Relaxed surfaces of CrVO4 (C2/m)

Miller indices refer to the conventional cell with roughly a = 9.8 Å, b = 8.8 Å, c = 6.8 Å, beta = 107.6°. A slab's termination, or an adsorbate's site, needn't be the most stable one. Unless it was free, the lattice is the bulk crystal's, which may come from another functional.

A (110) slab with H added as an adsorbate (16 Cr, 1 H, 64 O and 16 V atoms, net moment 1 μB), relaxed in r2SCAN+U with the first 28 atoms held:
97
Lattice="6.6017 0 0 -3.0222 13.3028 0 0 0 26.0349" pbc="T T F"
O 0.742 2.06 6.187
O -0.769 8.712 6.187
O 2.696 13.156 6.35
O -0.488 4.861 6.415
O 4.208 6.505 6.35
O -1.999 11.513 6.414
Cr 1.059 0.214 6.59
O 2.974 0.407 6.559
O 4.547 2.65 6.551
O 2.272 4.274 6.602
Cr -0.452 6.866 6.591
O 1.463 7.059 6.558
O 3.036 9.302 6.55
O 0.761 10.926 6.602
Cr 4.174 4.523 6.737
Cr 2.663 11.175 6.737
V 0.753 3.605 6.924
V -0.758 10.256 6.924
V 4.479 1.01 7.027
V 2.968 7.661 7.027
O 1.12 0.353 8.432
O -0.39 7.005 8.432
O 0.444 3.38 8.558
O 3.977 4.72 8.577
O -1.068 10.032 8.557
O 2.467 11.372 8.577
O 4.793 0.945 8.68
O 3.281 7.597 8.68
V 1.486 0.289 10.061
V -0.013 6.941 10.06
V 3.679 4.323 10.177
V 2.174 10.975 10.179
O 2.193 3.641 10.445
O 0.691 10.284 10.437
O 2.976 0.892 10.487
O 4.904 3.075 10.499
Cr 0.259 3.455 10.477
O 1.48 7.537 10.49
O 3.405 9.722 10.494
Cr -1.244 10.106 10.478
Cr 4.86 1.111 10.584
O -0.119 5.33 10.556
Cr 3.365 7.76 10.582
O -1.632 11.978 10.552
O 0.269 1.431 10.863
O -1.222 8.081 10.873
O 3.635 5.867 11.065
O 2.106 12.525 11.056
O 0.106 3.475 12.476
O -1.384 10.124 12.483
O 4.952 1.261 12.68
O 3.469 7.911 12.663
Cr 0.36 1.582 12.947
O 2.247 1.821 13.027
O 3.869 4.011 13.027
Cr -1.118 8.235 12.956
O 2.352 10.662 12.972
O -2.679 12.914 13.029
O 1.556 5.704 13.075
Cr 3.487 5.888 13.058
O -1.164 6.269 13.054
O 0.769 8.448 13.053
O 0.036 12.367 13.107
Cr 1.971 12.538 13.057
V 0.073 5.02 13.358
V -1.446 11.673 13.367
V 3.732 2.394 13.502
V 2.26 9.053 13.475
O 0.391 1.72 14.827
O -1.032 8.403 14.856
O -0.184 4.637 14.969
O 3.279 5.984 14.985
O -1.729 11.283 14.972
O 1.824 12.597 14.977
O 2.646 8.991 15.103
O 3.992 2.305 15.155
V 0.739 1.572 16.484
V -0.699 8.34 16.507
V 3.017 5.763 16.619
V 1.526 12.383 16.613
Cr -0.405 4.821 16.808
Cr -1.883 11.446 16.825
Cr 2.713 9.144 16.943
O 0.025 11.692 16.937
Cr 4.259 2.508 16.984
O 1.516 5.017 17.006
O -0.763 6.707 16.989
O 0.804 8.952 16.977
O 4.253 4.524 17.125
O 2.769 11.132 17.122
O -2.172 13.281 17.127
O -0.452 2.892 17.177
O -1.946 9.466 17.2
O 4.568 0.641 17.329
O 2.291 2.457 17.267
H 2.006 3.388 17.395
O 3.009 7.29 17.363

A (110) slab (16 Cr, 64 O and 16 V atoms), relaxed in r2SCAN+U with the first 28 atoms held:
96
Lattice="6.6017 0 0 -3.0222 13.3028 0 0 0 26.0349" pbc="T T F"
O 0.742 2.06 6.187
O -0.769 8.712 6.187
O 2.696 13.156 6.35
O -0.488 4.861 6.415
O 4.208 6.505 6.35
O -1.999 11.513 6.414
Cr 1.059 0.214 6.59
O 2.974 0.407 6.559
O 4.547 2.65 6.551
O 2.272 4.274 6.602
Cr -0.452 6.866 6.591
O 1.463 7.059 6.558
O 3.036 9.302 6.55
O 0.761 10.926 6.602
Cr 4.174 4.523 6.737
Cr 2.663 11.175 6.737
V 0.753 3.605 6.924
V -0.758 10.256 6.924
V 4.479 1.01 7.027
V 2.968 7.661 7.027
O 1.12 0.353 8.432
O -0.39 7.005 8.432
O 0.444 3.38 8.558
O 3.977 4.72 8.577
O -1.068 10.032 8.557
O 2.467 11.372 8.577
O 4.793 0.945 8.68
O 3.281 7.597 8.68
V 1.492 0.29 10.06
V -0.018 6.941 10.061
V 3.681 4.324 10.179
V 2.171 10.976 10.178
O 2.197 3.636 10.44
O 0.686 10.288 10.439
O 2.984 0.889 10.487
O 4.912 3.074 10.494
Cr 0.264 3.455 10.477
O 1.473 7.542 10.489
O 3.401 9.725 10.494
Cr -1.248 10.106 10.477
Cr 4.869 1.11 10.582
O -0.119 5.329 10.558
Cr 3.358 7.762 10.582
O -1.631 11.98 10.558
O 0.281 1.43 10.871
O -1.23 8.082 10.871
O 3.622 5.873 11.058
O 2.111 12.525 11.058
O 0.116 3.471 12.478
O -1.396 10.123 12.477
O 4.967 1.263 12.664
O 3.456 7.914 12.664
Cr 0.379 1.583 12.954
O 2.265 1.803 13.047
O 3.857 4.015 12.979
O -1.174 6.271 13.042
Cr -1.132 8.234 12.954
O 0.754 8.454 13.046
O 2.345 10.667 12.978
O -2.686 12.923 13.043
O 1.54 5.708 13.099
Cr 3.474 5.889 13.059
O 0.029 12.36 13.095
Cr 1.962 12.541 13.059
V 0.055 5.02 13.358
V -1.455 11.672 13.356
V 3.755 2.403 13.475
V 2.244 9.055 13.475
O 0.458 1.748 14.856
O -1.054 8.399 14.856
O -0.243 4.623 14.959
O 3.296 5.965 14.978
O -1.75 11.275 14.958
O 1.782 12.617 14.977
O 4.126 2.338 15.104
O 2.616 8.99 15.104
V 0.769 1.683 16.51
V -0.742 8.335 16.509
V 2.984 5.74 16.612
V 1.473 12.391 16.611
Cr -0.438 4.821 16.798
Cr -1.949 11.473 16.798
Cr 4.189 2.479 16.946
O 1.465 5.07 16.933
Cr 2.678 9.13 16.945
O -0.046 11.721 16.933
O 0.701 0.043 16.985
O 2.274 2.286 16.979
O -0.811 6.694 16.986
O 0.763 8.938 16.978
O 4.225 4.483 17.122
O 2.714 11.135 17.12
O -0.471 2.84 17.186
O -1.982 9.491 17.185
O 4.506 0.632 17.349
O 2.994 7.284 17.349
